Relaxed structures from a DFT study of the step HfCl4 → HfCl3* + Cl* on bare Al(111)

They can include metastable forms, forms that only their symmetry keeps from distorting, and reference structures, such as a clean host or a free molecule. Many lattices were held, and may come from another functional. Learned potentials proposed many of the starting structures, and made any amorphous part.

A slab (64 Al, 4 Cl and 1 Hf atoms), relaxed in r2SCAN+rVV10 with the first 32 atoms held:
69
Lattice="11.281 0 0 -5.6405 9.7696 0 0 0 20" pbc="T T F"
Al 0 1.628 4.75
Al 2.82 1.628 4.75
Al 5.641 1.628 4.75
Al 8.461 1.628 4.75
Al -1.41 4.071 4.75
Al 1.41 4.071 4.75
Al 4.23 4.071 4.75
Al 7.051 4.071 4.75
Al -2.82 6.513 4.75
Al 0 6.513 4.75
Al 2.82 6.513 4.75
Al 5.641 6.513 4.75
Al -4.23 8.956 4.75
Al -1.41 8.956 4.75
Al 1.41 8.956 4.75
Al 4.23 8.956 4.75
Al 1.41 0.814 7.053
Al 4.23 0.814 7.053
Al 7.051 0.814 7.053
Al 9.871 0.814 7.053
Al 0 3.257 7.053
Al 2.82 3.257 7.053
Al 5.64 3.257 7.053
Al 8.461 3.257 7.053
Al -1.41 5.699 7.053
Al 1.41 5.699 7.053
Al 4.23 5.699 7.053
Al 7.051 5.699 7.053
Al -2.82 8.141 7.053
Al 0 8.141 7.053
Al 2.82 8.141 7.053
Al 5.641 8.141 7.053
Al 8.451 0.008 9.348
Al 11.267 0.007 9.337
Al 9.86 2.452 9.35
Al 2.804 4.896 9.328
Al 5.639 4.888 9.337
Al -4.231 7.339 9.347
Al 2.813 0.029 9.383
Al 1.424 2.433 9.376
Al 4.202 2.425 9.357
Al 7.04 2.448 9.36
Al -2.818 4.892 9.372
Al -0.009 4.891 9.351
Al -1.425 7.334 9.38
Al 1.397 7.328 9.354
Al 4.22 7.334 9.35
Al -0.006 9.76 9.354
Al -0.033 1.638 11.644
Al 5.631 1.626 11.643
Al 1.404 4.09 11.632
Al 4.214 4.087 11.612
Al -4.288 8.979 11.626
Al 8.445 1.638 11.68
Al -1.425 4.077 11.686
Al 7.04 4.079 11.676
Al -2.839 6.518 11.683
Al 0.012 6.514 11.662
Al 2.812 6.518 11.661
Al 5.62 6.525 11.65
Al -1.435 8.95 11.67
Al 1.416 8.959 11.67
Al 4.205 8.965 11.668
Al 2.799 1.636 12.029
Cl 2.783 1.689 14.203
Hf -1.34 7.232 14.182
Cl -0.628 5.184 15.048
Cl -3.484 7.556 15.046
Cl 0.068 8.854 15.082

A slab (64 Al, 4 Cl and 1 Hf atoms), relaxed in rev-vdW-DF2 with the first 32 atoms held:
69
Lattice="11.281 0 0 -5.6405 9.7696 0 0 0 20" pbc="T T F"
Al 0 1.628 4.75
Al 2.82 1.628 4.75
Al 5.641 1.628 4.75
Al 8.461 1.628 4.75
Al -1.41 4.071 4.75
Al 1.41 4.071 4.75
Al 4.23 4.071 4.75
Al 7.051 4.071 4.75
Al -2.82 6.513 4.75
Al 0 6.513 4.75
Al 2.82 6.513 4.75
Al 5.641 6.513 4.75
Al -4.23 8.956 4.75
Al -1.41 8.956 4.75
Al 1.41 8.956 4.75
Al 4.23 8.956 4.75
Al 1.41 0.814 7.053
Al 4.23 0.814 7.053
Al 7.051 0.814 7.053
Al 9.871 0.814 7.053
Al 0 3.257 7.053
Al 2.82 3.257 7.053
Al 5.64 3.257 7.053
Al 8.461 3.257 7.053
Al -1.41 5.699 7.053
Al 1.41 5.699 7.053
Al 4.23 5.699 7.053
Al 7.051 5.699 7.053
Al -2.82 8.141 7.053
Al 0 8.141 7.053
Al 2.82 8.141 7.053
Al 5.641 8.141 7.053
Al 2.827 0.021 9.425
Al -1.404 2.438 9.427
Al 1.434 2.423 9.424
Al 4.22 2.415 9.403
Al 7.062 2.434 9.434
Al -2.8 4.872 9.445
Al 0.004 4.876 9.413
Al 2.82 4.889 9.391
Al 5.657 4.876 9.401
Al -4.22 7.329 9.403
Al -1.409 7.325 9.445
Al 1.417 7.325 9.424
Al 4.231 7.327 9.428
Al 0.016 9.752 9.428
Al 2.829 9.768 9.43
Al 5.637 9.765 9.409
Al 1.447 4.05 11.748
Al 4.241 4.046 11.723
Al -4.253 8.981 11.735
Al 0.01 1.626 11.778
Al 5.645 1.607 11.78
Al 8.477 1.618 11.837
Al -1.39 4.058 11.843
Al 7.072 4.054 11.823
Al -2.817 6.504 11.794
Al 0.062 6.487 11.758
Al 2.851 6.492 11.804
Al 5.653 6.502 11.783
Al 1.448 8.941 11.83
Al 4.235 8.944 11.827
Al -1.421 8.953 11.789
Al 2.832 1.614 12.304
Hf -1.274 7.191 14.264
Cl 2.807 1.707 14.479
Cl -0.571 5.112 15.098
Cl -3.443 7.536 15.09
Cl 0.154 8.823 15.144

A slab (64 Al, 4 Cl and 1 Hf atoms), relaxed in PBEsol with the first 32 atoms held:
69
Lattice="11.281 0 0 -5.6405 9.7696 0 0 0 20" pbc="T T F"
Al 0 1.628 4.75
Al 2.82 1.628 4.75
Al 5.641 1.628 4.75
Al 8.461 1.628 4.75
Al -1.41 4.071 4.75
Al 1.41 4.071 4.75
Al 4.23 4.071 4.75
Al 7.051 4.071 4.75
Al -2.82 6.513 4.75
Al 0 6.513 4.75
Al 2.82 6.513 4.75
Al 5.641 6.513 4.75
Al -4.23 8.956 4.75
Al -1.41 8.956 4.75
Al 1.41 8.956 4.75
Al 4.23 8.956 4.75
Al 1.41 0.814 7.053
Al 4.23 0.814 7.053
Al 7.051 0.814 7.053
Al 9.871 0.814 7.053
Al 0 3.257 7.053
Al 2.82 3.257 7.053
Al 5.64 3.257 7.053
Al 8.461 3.257 7.053
Al -1.41 5.699 7.053
Al 1.41 5.699 7.053
Al 4.23 5.699 7.053
Al 7.051 5.699 7.053
Al -2.82 8.141 7.053
Al 0 8.141 7.053
Al 2.82 8.141 7.053
Al 5.641 8.141 7.053
Al 2.822 0.021 9.414
Al 8.459 0.001 9.395
Al 11.274 -0.001 9.372
Al -1.411 2.446 9.396
Al 1.43 2.426 9.407
Al 4.213 2.416 9.386
Al 7.051 2.439 9.399
Al -2.804 4.88 9.414
Al -0.002 4.881 9.39
Al 2.813 4.891 9.357
Al 5.65 4.881 9.37
Al -4.225 7.334 9.379
Al -1.417 7.328 9.414
Al 1.409 7.328 9.393
Al 4.228 7.329 9.386
Al 0.008 9.751 9.397
Al -0.015 1.631 11.712
Al 5.642 1.613 11.715
Al 1.428 4.07 11.693
Al 4.233 4.068 11.666
Al 7.058 4.067 11.743
Al -2.836 6.509 11.74
Al 0.043 6.497 11.706
Al 2.835 6.504 11.72
Al 5.634 6.511 11.715
Al -1.422 8.942 11.743
Al -4.273 8.973 11.69
Al 4.219 8.955 11.735
Al 8.461 1.63 11.758
Al -1.405 4.075 11.798
Al 1.43 8.948 11.772
Al 2.819 1.621 12.081
Hf -1.304 7.165 14.194
Cl 2.778 1.705 14.257
Cl -0.612 5.094 15.01
Cl -3.469 7.48 14.997
Cl 0.096 8.786 15.097
